Relaxed surfaces of Sr2HfS4 (Pbam)

Miller indices refer to the conventional cell with roughly a = 7.3 Å, b = 11.9 Å, c = 4.0 Å. A slab's termination, or an adsorbate's site, needn't be the most stable one. Unless it was free, the lattice is the bulk crystal's, which may come from another functional.

A (111) slab (8 Hf, 32 S and 16 Sr atoms), relaxed in r2SCAN+rVV10:
56
Lattice="8.3225 0 0 1.9001 12.3621 0 0 0 27.6614" pbc="T T F"
S 1.719 2.88 7.683
Sr 2.651 9.175 7.981
S 8.176 8.594 8.292
Sr 7.221 2.421 8.409
S 9.868 11.68 8.408
S 4.827 0.633 8.738
S 4.993 4.123 9.145
Sr 6.004 6.828 9.2
Hf 7.663 10.835 9.215
Hf 2.557 4.387 9.318
Sr 2.064 0.543 9.562
S 3.055 6.85 9.557
S 5.113 9.925 9.582
S 8.404 5.037 10.046
S 7.991 1.65 11.052
Sr 9.12 7.776 11.214
S 2.691 3.274 11.486
Sr 5.168 1.688 11.63
S 7.918 10.608 11.611
S 6.3 7.509 11.951
Hf 8.586 3.792 12.228
Hf 5.39 9.842 12.152
S 4.771 12.232 12.32
Sr 3.978 5.856 12.494
S 3.116 9.019 12.893
Sr 1.936 11.915 12.994
S 6.303 4.046 13.26
S 1.188 5.837 13.364
S 5.956 0.602 14.297
S 0.842 2.393 14.402
Sr 7.108 6.886 14.668
S 5.929 9.782 14.768
Sr 3.166 0.583 15.168
S 4.274 6.569 15.342
Hf 6.881 2.647 15.433
Hf 3.654 8.959 15.509
S 2.745 11.292 15.71
Sr 1.977 4.751 16.032
S 9.449 8.193 16.05
S 4.454 3.165 16.175
Sr 8.247 11.025 16.448
S 7.476 4.789 16.609
S 7.063 1.402 17.615
Sr 5.08 5.896 18.1
S 3.931 8.876 18.079
S 5.99 11.951 18.104
Hf 4.587 2.052 18.344
Hf 1.382 7.966 18.447
S 2.152 2.316 18.516
Sr 3.04 11.973 18.462
S 2.318 5.806 18.924
Sr 8.246 4.019 19.252
S 7.499 7.121 19.253
S 9.191 10.207 19.369
Sr 6.394 9.626 19.68
S 5.425 3.56 19.978

A (021) slab (8 Hf, 32 S and 16 Sr atoms), relaxed in r2SCAN+rVV10:
56
Lattice="7.311 0 0 0 14.2785 0 0 0 29.2772" pbc="T T F"
S 3.222 2.208 8.314
S 0.434 9.347 8.314
S 6.597 3.96 9.016
S 4.369 11.1 9.016
Sr 6.558 6.841 9.256
Sr 4.409 13.98 9.256
Hf 4.365 3.541 9.923
Hf 6.602 10.68 9.923
Sr 0.85 1.596 9.969
Sr 2.805 8.735 9.969
S 4.142 5.947 10.467
S 6.825 13.086 10.467
S 5.545 1.954 11.419
S 5.422 9.094 11.419
S 0.915 6.958 11.591
S 2.741 14.098 11.591
S 2.327 3.322 11.756
S 1.329 10.461 11.756
Sr 6.781 4.579 12.475
Sr 4.185 11.718 12.475
Hf 3.636 1.646 13.111
Hf 0.02 8.785 13.111
Sr 3.065 5.893 13.296
Sr 0.59 13.032 13.296
S 4.668 3.582 14.344
S 5.687 7.099 14.302
S 6.298 10.721 14.344
S 5.279 14.238 14.302
S 1.013 4.546 14.934
S 2.643 11.685 14.934
S 2.032 1.029 14.976
S 1.624 8.168 14.976
Sr 6.721 2.234 15.982
Sr 4.246 9.374 15.982
Hf 7.291 6.481 16.166
Hf 3.675 13.621 16.166
Sr 3.126 3.548 16.802
Sr 0.53 10.687 16.802
S 5.982 4.805 17.522
S 4.984 11.944 17.522
S 4.57 1.169 17.687
S 6.396 8.308 17.687
S 1.889 6.173 17.858
S 1.766 13.312 17.858
S 0.486 2.18 18.81
S 3.169 9.319 18.81
Sr 4.506 6.531 19.308
Sr 6.461 13.671 19.308
Hf 0.709 4.586 19.354
Hf 2.946 11.726 19.354
Sr 2.902 1.286 20.022
Sr 0.753 8.425 20.022
S 2.942 4.167 20.261
S 0.714 11.306 20.261
S 6.877 5.919 20.964
S 4.089 13.058 20.964

A (001) slab (6 Hf, 24 S and 12 Sr atoms), relaxed in r2SCAN+rVV10 with the first 20 atoms held:
42
Lattice="7.311 0 0 0 11.8583 0 0 0 27.3301" pbc="T T F"
Hf 0 0 11.677
S 6.412 2.332 11.677
S 2.756 3.597 11.677
Hf 3.656 5.929 11.677
S 4.555 8.261 11.677
S 0.899 9.526 11.677
S 1.615 0.598 13.665
Sr 4.305 2.141 13.665
Sr 0.65 3.788 13.665
S 5.271 5.331 13.665
S 2.04 6.528 13.665
Sr 6.661 8.07 13.665
Sr 3.006 9.718 13.665
S 5.696 11.26 13.665
Hf 0 0 15.653
S 6.412 2.332 15.653
S 2.756 3.597 15.653
Hf 3.656 5.929 15.653
S 4.555 8.261 15.653
S 0.899 9.526 15.653
S 2.966 3.808 7.455
S 4.345 8.051 7.455
Hf 3.656 5.929 8.269
Sr 4.268 2.029 9.633
Sr 0.821 3.518 9.565
Sr 6.49 8.34 9.565
Sr 3.043 9.829 9.633
S 5.415 5.333 9.814
S 1.896 6.525 9.814
S 1.72 0.631 9.886
S 5.591 11.228 9.886
S 5.376 5.298 17.444
S 1.935 6.56 17.444
S 1.76 0.596 17.516
S 5.551 11.262 17.516
Sr 0.613 3.9 17.697
Sr 6.698 7.958 17.697
Sr 4.476 2.411 17.765
Sr 2.835 9.447 17.765
Hf 0 0 19.061
S 6.621 2.122 19.875
S 0.69 9.737 19.875

A (101) slab (6 Hf, 24 S and 12 Sr atoms), relaxed in r2SCAN+rVV10 with the first 16 atoms held:
42
Lattice="8.3225 0 0 0 11.8583 0 0 0 26.0831" pbc="T T F"
S 2.73 5.331 11.193
S 3.103 11.26 11.396
S 7.893 3.597 11.738
Sr 3.951 8.07 11.858
Hf 0.361 5.929 12.168
Sr 5.093 3.788 12.479
S 1.151 8.261 12.598
S 5.941 0.598 12.94
S 6.315 6.528 13.143
S 2.782 2.332 13.485
Sr 7.162 9.718 13.604
Hf 3.572 0 13.915
Sr 8.304 2.141 14.225
S 4.362 9.526 14.345
S 0.83 5.331 14.687
S 1.203 11.26 14.89
S 1.402 3.822 7.951
S 4.686 5.276 8.103
Sr 5.76 7.794 8.346
S 2.931 8.246 8.731
Hf 2.427 5.792 8.841
Sr 7.027 3.675 8.898
S 7.824 0.521 9.643
S 8.182 6.578 9.722
S 4.699 2.198 9.864
Sr 0.8 9.686 10.071
Sr 1.904 2.15 10.49
Hf 5.613 0.112 10.631
S 6.179 9.502 10.637
S 6.077 3.573 15.446
Hf 6.643 6.041 15.452
Sr 2.029 8.079 15.593
Sr 3.133 3.757 16.012
S 7.557 8.127 16.219
S 4.074 0.649 16.361
S 4.432 6.45 16.44
Sr 5.229 9.604 17.185
Hf 1.507 11.721 17.242
S 1.002 2.317 17.352
Sr 6.496 1.865 17.737
S 7.569 11.206 17.98
S 2.531 9.751 18.132
